Relaxed point defects in Ag3NSeO3 (R3c)

Each is one defect in a periodic cell, named by the atoms that it adds and removes. Nearby atoms may have rearranged, and its site needn't be the most stable one. Unless it was free, the lattice is the bulk crystal's, which may come from another functional.

O in place of one Ag atom (Ag23N8O25Se8, charge +1), loosely relaxed in r2SCAN:
64
Lattice="0 9.7645 3.8573 8.4563 -4.8822 3.8573 8.4563 4.8822 -3.8573" pbc="T T T"
N 8.525 5.044 -3.652
N 8.486 9.717 -1.193
N 12.49 2.409 -1.113
N 4.32 2.485 -1.08
Se 8.484 4.793 -1.016
O 8.183 6.382 -0.483
O 7.307 3.849 -0.223
O 9.949 4.377 -0.248
Ag 6.132 6.89 -0.005
Ag 7.872 1.782 0.083
Ag 11.432 5.914 0.076
Se 8.432 9.835 0.528
Se 4.227 2.39 0.645
Se 12.628 2.379 0.62
N 8.457 -0.136 0.825
N 4.164 7.303 0.767
N 12.819 7.386 0.817
O 8.602 11.469 1.042
O 2.717 1.753 1.142
O 13.883 1.39 1.156
O 6.994 9.27 1.182
O 5.398 1.384 1.298
O 12.926 3.911 1.259
O 9.653 8.975 1.296
O 11.224 1.81 1.353
O 4.375 3.879 1.394
Ag 15.016 4.328 1.822
Ag 4.801 -0.605 1.998
Ag 13.314 -0.493 2.009
Ag 1.368 3.301 1.966
Ag 9.116 6.842 1.967
Ag 5.615 10.749 1.962
Ag 10.537 11.81 2.002
Ag 9.791 3.356 2.07
Ag 6.452 4.469 2.073
Se 4.225 7.309 2.495
Se 12.724 7.344 2.545
Se 8.399 -0.074 2.567
N 8.459 4.881 2.859
O 8.285 1.539 3.108
O 11.483 6.343 3.103
O 5.689 6.704 3.09
O 7.1 -0.87 3.198
O 3.002 6.398 3.2
O 4.104 8.857 3.154
O 12.448 8.87 3.206
O 9.824 -0.652 3.262
O 14.133 6.767 3.268
Ag 15.692 8.269 3.583
Ag 2.105 9.55 3.666
Ag 12.102 4.35 3.804
O 8.086 -3.63 3.91
Ag 11.301 0.875 3.866
Ag 6.298 2.015 3.891
Ag 3.602 4.383 3.911
Ag 7.081 8.19 3.893
Ag 10.42 9.333 3.887
Se 8.518 4.966 4.572
O 8.856 6.508 5.134
O 9.676 3.94 5.3
O 7.057 4.489 5.325
Ag 9.1 1.818 5.625
Ag 5.484 5.975 5.714
Ag 10.866 7.039 5.729

O in place of one Ag atom (Ag23N8O25Se8, charge -1, atomic moments summing to 1.5 μB), loosely relaxed in r2SCAN:
64
Lattice="0 9.7645 3.8573 8.4563 -4.8822 3.8573 8.4563 4.8822 -3.8573" pbc="T T T"
N 12.628 2.348 -1.106
Se 8.569 4.72 -1.138
N 8.44 9.808 -1.113
N 4.219 2.467 -1.008
O 8.261 6.329 -0.616
O 7.291 3.876 -0.34
O 9.973 4.312 -0.224
Ag 6.241 6.822 -0.012
Ag 7.791 1.854 0.158
Ag 11.405 5.859 0.168
Se 12.719 2.3 0.623
Se 8.433 9.869 0.61
Se 4.154 2.405 0.718
N 4.254 7.234 0.751
N 8.378 -0.06 0.899
N 12.754 7.371 0.896
O 13.967 1.341 1.203
O 8.657 11.449 1.184
O 11.307 1.691 1.307
O 2.68 1.81 1.28
O 12.947 3.836 1.284
O 9.653 8.932 1.303
O 6.998 9.304 1.283
O 5.34 1.4 1.365
O 4.37 3.917 1.418
Ag 9.064 6.835 1.833
Ag 14.992 4.349 1.911
Ag 4.766 -0.603 2.009
Ag 9.849 3.24 2.006
Ag 1.25 3.327 2.004
Ag 6.483 4.427 1.967
Ag 5.589 10.787 2.033
Ag 10.644 11.827 2.01
Ag 13.394 -0.55 2.084
Se 4.273 7.275 2.478
Se 8.331 -0.01 2.635
N 8.517 4.871 2.642
Se 12.695 7.334 2.623
O 5.732 6.7 3.099
O 4.106 8.825 3.122
O 8.25 1.594 3.188
O 11.513 6.28 3.195
O 3.043 6.362 3.171
O 7.025 -0.786 3.279
O 9.764 -0.605 3.306
O 14.144 6.825 3.323
O 12.364 8.842 3.29
Ag 15.62 8.424 3.609
Ag 2.055 9.458 3.586
O 8.143 -3.389 3.685
Ag 12.131 4.272 3.802
N 8.487 -4.566 3.883
Ag 11.276 0.888 3.883
Ag 7.076 8.208 3.944
Ag 10.323 9.314 3.932
Ag 6.258 2.095 3.963
Ag 3.599 4.377 3.959
Se 8.541 4.954 4.353
O 8.865 6.512 4.877
O 9.703 3.921 5.038
O 7.069 4.459 5.038
Ag 9.07 1.922 5.731
Ag 5.616 5.915 5.735
Ag 10.759 7.02 5.8

O in place of one Ag atom (Ag23N8O25Se8, charge -2, atomic moments summing to 0.8 μB), loosely relaxed in r2SCAN:
64
Lattice="0 9.7645 3.8573 8.4563 -4.8822 3.8573 8.4563 4.8822 -3.8573" pbc="T T T"
Se 8.583 4.681 -1.16
N 12.696 2.348 -1.126
N 8.424 9.839 -1.072
N 4.174 2.486 -1.014
O 8.31 6.305 -0.668
O 7.279 3.883 -0.346
O 9.987 4.265 -0.244
Ag 6.282 6.847 -0.054
Ag 11.399 5.84 0.139
Ag 7.758 1.847 0.163
Se 12.75 2.311 0.609
Se 4.137 2.446 0.718
N 4.291 7.241 0.732
Se 8.423 9.863 0.654
N 8.37 -0.059 0.928
N 12.711 7.381 0.881
O 14 1.381 1.238
O 11.33 1.677 1.266
O 2.675 1.843 1.311
O 12.923 3.857 1.273
O 9.652 8.911 1.323
O 6.992 9.281 1.328
O 8.651 11.43 1.265
O 5.337 1.45 1.369
O 4.363 3.968 1.408
Ag 9.071 6.814 1.824
Ag 14.962 4.406 1.94
Ag 6.493 4.454 1.938
Ag 10.7 11.902 1.941
Ag 4.779 -0.584 1.966
Ag 13.465 -0.578 2.039
Ag 9.862 3.202 1.989
Ag 1.224 3.357 2.017
Ag 5.536 10.784 2.012
Se 4.3 7.285 2.463
N 8.545 4.845 2.62
Se 12.657 7.332 2.61
Se 8.331 -0.001 2.665
O 5.741 6.678 3.105
O 4.147 8.84 3.111
O 8.253 1.601 3.218
O 11.465 6.291 3.189
O 3.041 6.399 3.16
O 7.028 -0.774 3.323
O 9.765 -0.599 3.335
O 14.105 6.784 3.295
O 12.369 8.842 3.301
O 8.143 -3.455 3.629
Ag 15.543 8.407 3.665
Ag 2.063 9.411 3.686
Ag 12.112 4.272 3.786
N 8.457 -4.628 3.903
Ag 11.29 0.905 3.873
Ag 6.235 2.135 3.946
Ag 3.575 4.405 3.952
Ag 7.083 8.19 3.967
Ag 10.322 9.323 3.952
Se 8.557 4.926 4.332
O 8.837 6.497 4.849
O 9.734 3.924 5.033
O 7.085 4.406 5.001
Ag 5.645 5.859 5.737
Ag 9.085 1.955 5.795
Ag 10.708 6.99 5.827

O in place of one Se atom (Ag24N8O25Se7, charge +2, atomic moments summing to 1.8 μB), loosely relaxed in r2SCAN:
64
Lattice="0 9.7645 3.8573 8.4563 -4.8822 3.8573 8.4563 4.8822 -3.8573" pbc="T T T"
N 8.372 5.242 -2.846
O 6.681 3.294 -1.624
O 8.232 5.366 -1.613
O 7.919 6.764 -1.173
N 8.547 9.923 -1.17
N 4.028 2.299 -1.045
N 12.833 2.301 -0.964
O 10.341 3.892 -0.706
Ag 7.71 2.032 -0.364
Ag 11.48 5.475 0.062
Ag 6.239 6.898 0.143
Ag 1.853 -0.366 0.438
Se 8.547 9.855 0.565
N 8.516 0.343 0.662
Se 4.114 2.292 0.696
Se 12.729 2.27 0.81
N 12.623 7.08 0.878
Ag 9.292 3.962 1.081
N 4.338 7.248 1.083
O 9.694 8.763 1.16
O 7.076 9.317 1.2
O 8.897 11.365 1.241
O 5.359 1.358 1.308
O 4.335 3.87 1.254
O 13.901 1.189 1.36
O 2.675 1.755 1.402
O 11.269 1.776 1.398
O 13.084 3.786 1.457
Ag 8.9 6.859 1.876
Ag 5.51 10.718 1.883
Ag 1.319 3.404 1.975
Ag 6.264 4.439 1.989
Ag 15.071 4.449 1.952
Ag 4.936 -0.646 2.115
Ag 10.885 11.808 2.094
Ag 13.165 -0.669 2.188
Se 8.502 0.267 2.411
N 8.206 4.956 2.627
Se 12.712 7.189 2.62
Se 4.252 7.287 2.826
O 7.305 -0.836 2.905
O 9.926 -0.318 3.083
O 8.138 1.736 3.123
O 14.237 6.811 3.222
O 12.383 8.751 3.167
O 11.582 6.17 3.333
O 3.771 8.797 3.392
O 3.152 6.19 3.485
O 5.739 6.934 3.531
Ag 7.86 -2.695 3.846
Ag 7.191 8.527 3.847
Ag 10.41 9.368 3.811
Ag 6.127 1.976 3.919
Ag 11.381 1.051 3.979
Ag 3.696 4.141 3.955
Ag 15.646 8.483 3.97
Ag 12.181 4.255 4.137
Se 8.449 4.859 4.346
O 9.751 3.911 4.828
O 8.681 6.407 4.972
O 7.116 4.24 5.205
Ag 9.162 2.028 5.747
Ag 10.592 6.78 5.857
Ag 5.718 5.726 5.985

O in place of one Se atom (Ag24N8O25Se7, charge -2), loosely relaxed in r2SCAN:
64
Lattice="0 9.7645 3.8573 8.4563 -4.8822 3.8573 8.4563 4.8822 -3.8573" pbc="T T T"
N 8.555 4.748 -2.414
O 8.454 4.97 -1.278
N 3.857 2.273 -1.051
N 8.488 10.106 -1.078
N 13.029 2.181 -0.997
O 8.025 7.03 -0.995
O 6.665 3.344 -0.947
O 10.773 3.986 -0.806
Ag 7.709 1.795 -0.023
Ag 11.555 5.753 0.013
Ag 6.218 7.086 0.016
Ag 16.033 2.058 0.602
Se 8.515 9.983 0.639
Se 12.762 2.309 0.71
Se 3.994 2.363 0.665
Ag 6.964 13.013 0.736
N 8.54 0.042 0.848
N 12.64 7.374 0.843
Ag 2.266 -0.517 0.868
N 4.295 7.264 0.878
Ag 9.672 3.865 1.022
Ag 6.745 4.357 0.995
Ag 8.902 6.678 1.156
O 5.189 1.344 1.282
O 11.254 1.893 1.3
O 13.095 3.845 1.333
O 4.33 3.879 1.297
O 9.648 8.908 1.266
O 7.038 9.477 1.286
O 8.908 11.475 1.325
O 2.527 1.892 1.366
O 13.843 1.251 1.482
Ag 1.274 3.578 2.039
Ag 15.031 4.548 2.017
Ag 5.444 10.754 2.042
Ag 11.031 11.519 2.037
Ag 4.939 -0.691 2.058
Ag 12.989 -0.673 2.075
N 8.345 4.901 2.396
Se 8.445 0.029 2.572
Se 12.745 7.343 2.565
Se 4.213 7.361 2.598
O 7.24 -1.016 3.108
O 14.293 6.918 3.076
O 3.799 8.909 3.111
O 8.133 1.544 3.226
O 3.009 6.352 3.203
O 12.459 8.863 3.225
O 9.87 -0.507 3.285
O 11.637 6.305 3.284
O 5.632 6.904 3.369
Ag 11.338 0.961 3.95
Ag 6.111 2 3.857
Ag 12.227 4.309 3.893
Ag 3.591 4.382 3.902
Ag 7.125 8.39 3.879
Ag 10.49 9.32 3.991
Se 8.45 4.872 4.086
O 9.736 3.973 4.721
O 8.608 6.419 4.766
O 7.081 4.243 4.869
Ag 9.132 2.16 5.747
Ag 10.433 6.79 5.81
Ag 5.938 5.664 5.982

O in place of one Se atom (Ag24N8O25Se7, charge -4), loosely relaxed in r2SCAN:
64
Lattice="0 9.7645 3.8573 8.4563 -4.8822 3.8573 8.4563 4.8822 -3.8573" pbc="T T T"
N 8.866 5.139 -2.76
O 9.039 4.8 -1.6
O 6.981 3.502 -1.296
N 12.843 2.142 -1.105
N 8.495 10.1 -1.122
N 3.982 2.484 -0.866
O 7.983 7.329 -0.813
Ag 7.745 1.908 -0.175
O 11.055 3.59 -0.089
Ag 6.052 7.029 -0.132
Ag 11.47 5.706 0.2
Ag 7.354 13.262 0.316
Se 12.453 2.489 0.622
Se 8.477 9.88 0.604
Ag 15.976 1.998 0.742
Ag 6.738 4.415 0.744
N 8.318 0.096 0.811
Se 4.114 2.366 0.847
N 4.135 7.094 0.765
Ag 8.626 6.465 1.033
N 12.638 7.385 1.004
O 13.763 1.453 1.257
O 9.611 8.844 1.276
O 6.984 9.472 1.274
O 8.838 11.398 1.27
O 5.241 1.219 1.359
Ag 9.588 3.767 1.431
O 13.045 3.917 1.417
O 11.247 1.672 1.516
O 2.659 1.908 1.569
O 4.581 3.792 1.595
Ag 4.664 -0.803 1.873
Ag 10.872 11.716 1.913
Ag 1.322 3.589 2.007
Ag 15.041 4.484 1.991
Ag 5.5 10.978 1.994
Ag 13.25 -0.463 2.195
Se 8.279 0.009 2.536
Se 4.256 7.238 2.47
N 8.175 4.911 2.562
Se 12.666 7.346 2.731
O 4.006 8.837 2.963
O 7.089 -1.005 3.129
O 9.723 -0.633 3.14
O 3.042 6.334 3.209
O 5.706 6.753 3.152
O 8.097 1.52 3.261
O 14.17 6.903 3.339
O 11.536 6.29 3.382
O 12.34 8.844 3.412
Ag 12.139 4.176 3.722
Ag 1.924 9.202 3.697
Ag 7.048 8.34 3.811
Ag 11.188 0.769 3.914
Ag 10.312 9.461 3.917
Ag 6.107 2 4.025
Ag 3.582 4.4 4.055
Se 8.453 4.935 4.225
O 9.783 3.997 4.733
O 8.689 6.469 4.905
O 7.17 4.263 5.137
Ag 9.112 2.242 5.879
Ag 10.573 6.846 5.938
Ag 5.886 5.663 6.124

O in place of one Se atom (Ag24N8O25Se7, charge +3, atomic moments summing to 0.9 μB), loosely relaxed in r2SCAN:
64
Lattice="0 9.7645 3.8573 8.4563 -4.8822 3.8573 8.4563 4.8822 -3.8573" pbc="T T T"
N 8.318 5.19 -2.783
O 6.562 3.039 -1.58
O 8.189 5.318 -1.549
N 8.544 9.911 -1.152
N 3.946 2.313 -1.077
O 7.934 6.736 -1.091
N 12.833 2.292 -0.99
O 10.431 3.852 -0.721
Ag 7.77 1.935 -0.296
Ag 11.494 5.471 0.031
Ag 6.218 6.944 0.177
Ag 1.799 -0.364 0.458
Se 8.547 9.905 0.589
N 8.613 0.266 0.715
Se 4.085 2.279 0.677
Se 12.724 2.298 0.802
N 12.623 7.07 0.834
Ag 9.346 3.923 1.045
N 4.325 7.299 1.139
O 5.361 1.353 1.227
O 4.298 3.858 1.234
O 9.674 8.8 1.188
O 8.953 11.428 1.218
O 7.064 9.447 1.26
O 13.898 1.234 1.382
O 2.666 1.729 1.411
O 11.263 1.816 1.393
O 13.087 3.836 1.389
Ag 8.901 6.842 1.793
Ag 6.251 4.437 1.923
Ag 5.467 10.832 1.874
Ag 1.286 3.352 2.049
Ag 15.046 4.494 1.987
Ag 5.026 -0.648 2.116
Ag 10.914 11.794 2.079
Ag 13.112 -0.624 2.177
Se 8.556 0.22 2.464
N 8.215 4.929 2.523
Se 12.732 7.201 2.578
O 7.354 -0.887 2.943
Se 4.253 7.327 2.885
O 8.146 1.704 3.119
O 12.426 8.781 3.09
O 9.968 -0.325 3.188
O 14.268 6.836 3.16
O 11.615 6.199 3.335
O 3.76 8.829 3.463
O 3.175 6.212 3.566
O 5.749 6.967 3.564
Ag 10.494 9.346 3.842
Ag 7.859 -2.749 3.892
Ag 6.127 1.962 3.875
Ag 3.695 4.124 3.895
Ag 7.273 8.485 3.869
Ag 11.392 1.098 4.034
Ag 15.573 8.507 4.017
Ag 12.183 4.295 4.18
Se 8.424 4.846 4.261
O 9.711 3.902 4.785
O 8.646 6.402 4.874
O 7.046 4.255 5.045
Ag 9.106 2.019 5.714
Ag 10.514 6.807 5.818
Ag 5.771 5.753 5.983

O in place of one Se atom (Ag24N8O25Se7, charge +1, atomic moments summing to 2.7 μB), loosely relaxed in r2SCAN:
64
Lattice="0 9.7645 3.8573 8.4563 -4.8822 3.8573 8.4563 4.8822 -3.8573" pbc="T T T"
N 8.387 5.241 -2.837
O 6.697 3.325 -1.615
O 8.248 5.368 -1.604
O 7.936 6.774 -1.167
N 8.544 9.94 -1.177
N 4.002 2.261 -1.032
N 12.84 2.274 -0.948
O 10.356 3.916 -0.76
Ag 7.669 2.038 -0.32
Ag 11.477 5.499 0.054
Ag 6.25 6.904 0.139
Ag 1.868 -0.393 0.473
Se 8.553 9.878 0.553
N 8.516 0.339 0.677
Se 4.103 2.28 0.698
Se 12.731 2.264 0.818
N 12.629 7.093 0.891
Ag 9.316 3.966 1.055
N 4.348 7.221 1.089
O 9.697 8.778 1.146
O 7.082 9.339 1.186
O 8.911 11.376 1.239
O 5.345 1.348 1.321
O 4.334 3.857 1.263
O 13.893 1.196 1.406
O 2.668 1.754 1.417
O 11.262 1.789 1.405
O 13.078 3.79 1.445
Ag 8.902 6.869 1.848
Ag 5.524 10.743 1.887
Ag 1.324 3.424 1.966
Ag 6.282 4.425 1.951
Ag 15.058 4.467 1.95
Ag 4.926 -0.666 2.112
Ag 10.89 11.775 2.115
Ag 13.133 -0.7 2.165
Se 8.49 0.255 2.416
N 8.218 4.961 2.605
Se 12.712 7.189 2.627
Se 4.258 7.282 2.822
O 7.286 -0.831 2.929
O 9.912 -0.336 3.091
O 8.142 1.73 3.126
O 14.241 6.827 3.231
O 12.373 8.747 3.185
O 11.596 6.163 3.348
O 3.775 8.788 3.398
O 3.157 6.184 3.476
O 5.742 6.932 3.538
Ag 7.187 8.54 3.818
Ag 10.4 9.345 3.827
Ag 7.847 -2.7 3.855
Ag 6.132 1.966 3.926
Ag 11.371 1.04 3.985
Ag 3.71 4.15 3.963
Ag 15.634 8.514 3.967
Ag 12.22 4.226 4.102
Se 8.449 4.863 4.321
O 9.757 3.929 4.815
O 8.662 6.411 4.954
O 7.119 4.229 5.172
Ag 9.159 2.045 5.733
Ag 10.551 6.799 5.875
Ag 5.72 5.701 5.978

O in place of one Se atom (Ag24N8O25Se7, charge -1, atomic moments summing to 0.9 μB), loosely relaxed in r2SCAN:
64
Lattice="0 9.7645 3.8573 8.4563 -4.8822 3.8573 8.4563 4.8822 -3.8573" pbc="T T T"
N 8.598 4.646 -2.341
O 8.444 5.016 -1.254
N 3.869 2.315 -1.086
N 13.058 2.186 -1.018
O 6.546 3.371 -0.966
O 8.076 7.01 -0.965
N 8.477 10.102 -1.021
O 10.818 3.983 -0.795
Ag 7.665 1.855 -0.055
Ag 11.598 5.751 0.018
Ag 6.243 7.077 0.015
Se 4.015 2.368 0.648
Se 12.777 2.28 0.688
Se 8.521 9.978 0.691
Ag 7.033 13.013 0.71
N 8.507 0.086 0.78
Ag 2.251 -0.518 0.891
Ag 16.048 2.556 0.866
N 4.302 7.281 0.856
N 12.639 7.392 0.88
Ag 9.68 3.869 0.979
Ag 6.759 4.349 0.998
O 5.218 1.329 1.217
O 11.269 1.824 1.262
O 13.064 3.818 1.325
O 4.354 3.882 1.275
Ag 8.938 6.744 1.335
O 9.673 8.897 1.282
O 7.051 9.452 1.333
O 2.556 1.899 1.361
O 8.902 11.452 1.435
O 13.869 1.229 1.459
Ag 4.951 -0.691 2.042
Ag 5.39 10.68 2.025
Ag 11.074 11.51 2.006
Ag 13.021 -0.658 2.096
Ag 1.409 3.659 2.118
Ag 14.874 4.702 2.194
N 8.362 4.89 2.355
Se 8.45 0.008 2.506
Se 12.719 7.345 2.602
Se 4.207 7.363 2.581
O 7.283 -1.127 2.956
O 3.783 8.905 3.118
O 9.895 -0.494 3.204
O 8.075 1.484 3.208
O 3.004 6.342 3.175
O 14.252 6.891 3.158
O 11.585 6.301 3.267
O 5.626 6.887 3.338
O 12.454 8.849 3.299
Ag 7.155 8.338 3.849
Ag 11.315 1.008 3.907
Ag 6.076 1.955 3.867
Ag 12.169 4.306 3.885
Ag 3.657 4.42 3.945
Ag 10.45 9.339 3.933
Se 8.436 4.816 4.058
O 9.714 3.887 4.662
O 7.048 4.176 4.782
O 8.606 6.345 4.754
Ag 9.109 2.123 5.755
Ag 10.449 6.786 5.763
Ag 5.861 5.612 5.863

O in place of one Se atom (Ag24N8O25Se7, charge -3, atomic moments summing to 0.7 μB), loosely relaxed in r2SCAN:
64
Lattice="0 9.7645 3.8573 8.4563 -4.8822 3.8573 8.4563 4.8822 -3.8573" pbc="T T T"
N 8.946 4.692 -3.045
O 9.532 4.44 -2.025
O 7.948 6.978 -1.206
N 8.54 10.051 -1.073
N 3.917 2.343 -0.974
O 6.813 3.59 -1.004
N 12.93 2.15 -0.947
O 11.093 3.583 -0.065
Ag 6.17 7.098 -0.075
Ag 7.706 1.952 -0.048
Ag 11.597 5.647 0.133
Se 8.495 9.911 0.644
Se 12.42 2.517 0.737
Ag 8.883 6.485 0.739
Ag 6.874 12.828 0.726
Se 4.02 2.373 0.757
N 12.54 7.425 0.836
N 8.423 0.153 0.882
N 4.302 7.296 0.92
Ag 15.666 0.913 1.038
Ag 6.801 4.481 0.979
O 6.974 9.471 1.232
O 5.198 1.315 1.334
O 9.547 8.787 1.309
O 8.89 11.403 1.339
O 2.572 1.876 1.445
O 4.382 3.879 1.397
O 13.611 1.394 1.513
Ag 9.6 3.821 1.455
O 13.054 3.894 1.542
O 11.153 1.763 1.61
Ag 15.168 4.392 1.832
Ag 4.774 -0.772 1.982
Ag 1.291 3.526 2.047
Ag 10.98 11.631 1.98
Ag 13.004 -0.584 2.141
Ag 5.458 10.772 2.107
N 8.252 5.092 2.53
Se 8.326 0.163 2.614
Se 4.334 7.337 2.634
Se 12.643 7.352 2.561
O 14.187 6.859 3.007
Ag 1.949 9.547 3.052
O 7.069 -0.755 3.201
O 8.144 1.721 3.24
O 9.735 -0.446 3.319
O 11.537 6.314 3.286
O 3.039 6.452 3.252
O 4.109 8.891 3.259
O 12.378 8.853 3.264
O 5.738 6.778 3.351
Ag 6.075 2.113 3.9
Ag 12.242 4.33 3.899
Ag 3.482 4.434 3.921
Ag 11.317 0.99 3.96
Ag 7.1 8.395 3.967
Ag 10.423 9.507 4.007
Se 8.392 5.008 4.199
O 9.715 4.041 4.746
O 8.59 6.519 4.939
O 7.088 4.311 5.036
Ag 9.113 2.132 5.729
Ag 10.476 7.176 5.789
Ag 5.873 5.642 6.181

N in place of one O atom (Ag24N9O23Se8, charge -1), loosely relaxed in r2SCAN:
64
Lattice="0 9.7645 3.8573 8.4563 -4.8822 3.8573 8.4563 4.8822 -3.8573" pbc="T T T"
N 8.421 4.843 -3.06
Ag 9.636 8.061 -1.724
Se 8.432 4.936 -1.305
N 12.739 2.446 -1.138
N 4.169 2.457 -1.127
N 8.487 9.854 -1.027
O 7.246 3.873 -0.674
O 9.915 4.262 -0.75
N 8.246 6.521 -0.666
Ag 11.305 5.776 0
Ag 6.27 6.901 0.031
Ag 7.875 1.943 0.072
Se 4.183 2.43 0.604
Se 12.74 2.436 0.59
Se 8.473 9.845 0.696
N 4.312 7.332 0.801
N 12.632 7.291 0.784
N 8.48 0.039 0.869
O 13.915 1.413 1.217
O 5.424 1.46 1.224
O 2.753 1.839 1.241
O 11.27 1.908 1.229
O 13.02 3.964 1.245
O 4.436 3.962 1.263
O 7.002 9.305 1.337
O 8.713 11.389 1.332
O 9.65 8.856 1.372
Ag 8.887 6.629 1.564
Ag 4.859 -0.515 1.945
Ag 9.851 3.407 1.909
Ag 6.488 4.374 1.919
Ag 13.321 -0.534 1.977
Ag 15.01 4.458 2.015
Ag 5.574 10.795 1.967
Ag 10.736 11.858 1.989
Se 4.271 7.33 2.532
Se 12.641 7.308 2.514
Se 8.484 0.017 2.597
N 8.443 4.801 2.71
O 3.071 6.311 3.132
O 14.115 6.778 3.141
O 12.395 8.848 3.145
O 7.295 -1.013 3.204
O 9.947 -0.505 3.243
O 11.459 6.306 3.169
O 5.722 6.816 3.215
O 3.945 8.858 3.16
O 8.183 1.537 3.255
Ag 7.887 -3.003 3.865
Ag 11.381 1.002 3.87
Ag 6.149 1.992 3.882
Ag 3.617 4.332 3.852
Ag 12.122 4.348 3.872
Ag 7.123 8.335 3.914
Ag 15.516 8.263 3.907
Ag 1.914 9.285 3.878
Ag 10.395 9.334 3.869
Se 8.466 4.867 4.425
O 8.698 6.435 5.007
O 9.699 3.929 5.106
O 7.019 4.32 5.105
Ag 5.623 5.833 5.804
Ag 10.675 6.901 5.798
Ag 9.097 1.981 5.888

N in place of one Ag atom (Ag23N9O24Se8, charge -1, atomic moments summing to 0.7 μB), loosely relaxed in r2SCAN:
64
Lattice="0 9.7645 3.8573 8.4563 -4.8822 3.8573 8.4563 4.8822 -3.8573" pbc="T T T"
Se 8.742 4.975 -1.343
N 8.426 9.832 -1.215
N 12.577 2.221 -1.075
O 7.405 3.937 -1.058
N 4.27 2.35 -0.984
O 8.294 6.398 -0.501
O 9.978 4.289 -0.376
Ag 7.828 2.06 -0.079
Ag 6.23 6.676 0.046
Ag 11.428 5.764 0.264
Se 8.401 9.784 0.513
Se 4.207 2.313 0.74
Se 12.639 2.273 0.654
N 8.344 0.156 0.758
N 4.248 7.084 0.801
N 12.789 7.247 1.022
O 6.98 9.13 1.146
O 12.915 3.836 1.242
O 9.679 8.892 1.177
O 8.561 11.343 1.19
O 13.839 1.308 1.322
O 11.191 1.771 1.347
O 2.687 1.866 1.315
O 5.319 1.25 1.395
O 4.545 3.825 1.416
Ag 14.943 4.446 1.82
Ag 4.676 -0.758 1.943
Ag 6.597 4.345 1.932
Ag 9.113 6.879 1.903
Ag 9.802 3.395 1.953
Ag 1.453 3.539 1.956
Ag 5.568 10.579 2.05
Ag 10.567 11.799 2.018
Ag 13.291 -0.612 2.128
Se 8.303 0.139 2.495
Se 4.303 7.172 2.533
N 8.502 4.967 2.724
Se 12.733 7.282 2.758
O 6.953 -0.601 3.104
O 9.701 -0.578 3.139
O 4.046 8.733 3.114
O 8.285 1.709 3.154
O 5.799 6.693 3.155
O 3.128 6.208 3.268
O 11.578 6.201 3.339
O 12.302 8.807 3.325
O 14.188 6.897 3.486
N 7.73 -3.646 3.648
Ag 16.034 8.258 3.725
Ag 1.814 8.923 3.733
Ag 7.101 8.337 3.834
Ag 11.26 0.781 3.898
Ag 12.179 4.154 3.854
Ag 10.277 9.321 3.886
Ag 6.295 2.112 4.044
Ag 3.676 4.223 4.004
N 7.96 -2.751 4.264
Se 8.543 4.995 4.447
O 8.784 6.547 5.041
O 9.791 4.027 5.09
O 7.136 4.363 5.173
Ag 9.173 1.946 5.678
Ag 5.52 5.74 5.746
Ag 10.783 6.973 5.84

N in place of one Se atom (Ag24N9O24Se7, charge -1), loosely relaxed in r2SCAN:
64
Lattice="0 9.7645 3.8573 8.4563 -4.8822 3.8573 8.4563 4.8822 -3.8573" pbc="T T T"
N 8.447 4.886 -2.764
N 8.455 4.89 -1.311
N 12.669 2.423 -1.134
N 4.217 2.454 -1.136
N 8.479 9.759 -1.137
O 7.413 4.104 -0.81
O 9.662 4.377 -0.828
O 8.298 6.185 -0.818
Ag 7.989 2.173 0.015
Ag 11.035 5.84 0.019
Ag 6.337 6.639 0.016
Se 4.239 2.409 0.591
Se 12.699 2.464 0.593
Se 8.43 9.765 0.59
N 8.433 0.189 0.817
N 12.546 7.202 0.823
N 4.406 7.26 0.831
O 5.442 1.397 1.205
O 13.896 1.478 1.243
O 2.79 1.864 1.245
O 4.528 3.937 1.246
O 12.985 4.01 1.204
O 6.952 9.233 1.205
O 8.682 11.296 1.235
O 11.232 1.958 1.253
O 9.608 8.754 1.253
Ag 4.794 -0.554 1.916
Ag 9.863 3.528 1.876
Ag 6.562 4.345 1.889
Ag 15 4.419 1.912
Ag 8.938 6.792 1.896
Ag 5.588 10.775 1.913
Ag 13.409 -0.51 2.017
Ag 1.326 3.298 2.009
Ag 10.64 11.867 2.028
Se 8.464 0.05 2.55
Se 4.268 7.3 2.564
Se 12.651 7.297 2.556
N 8.45 4.887 2.724
O 7.364 -1.091 3.123
O 9.97 -0.426 3.138
O 3.105 6.229 3.145
O 14.187 6.909 3.131
O 3.825 8.821 3.136
O 12.312 8.838 3.145
O 8.101 1.518 3.288
O 11.555 6.25 3.289
O 5.722 6.881 3.302
Ag 10.33 9.354 3.849
Ag 11.4 1.03 3.859
Ag 6.047 1.919 3.876
Ag 3.654 4.259 3.854
Ag 12.224 4.269 3.883
Ag 7.107 8.452 3.878
Ag 7.937 -3.001 4.089
Ag 15.548 8.372 4.087
Ag 1.87 9.273 4.083
Se 8.454 4.88 4.458
O 9.672 3.897 5.076
O 6.999 4.317 5.086
O 8.698 6.421 5.085
Ag 9.089 1.936 5.832
Ag 5.593 5.814 5.828
Ag 10.691 6.892 5.833
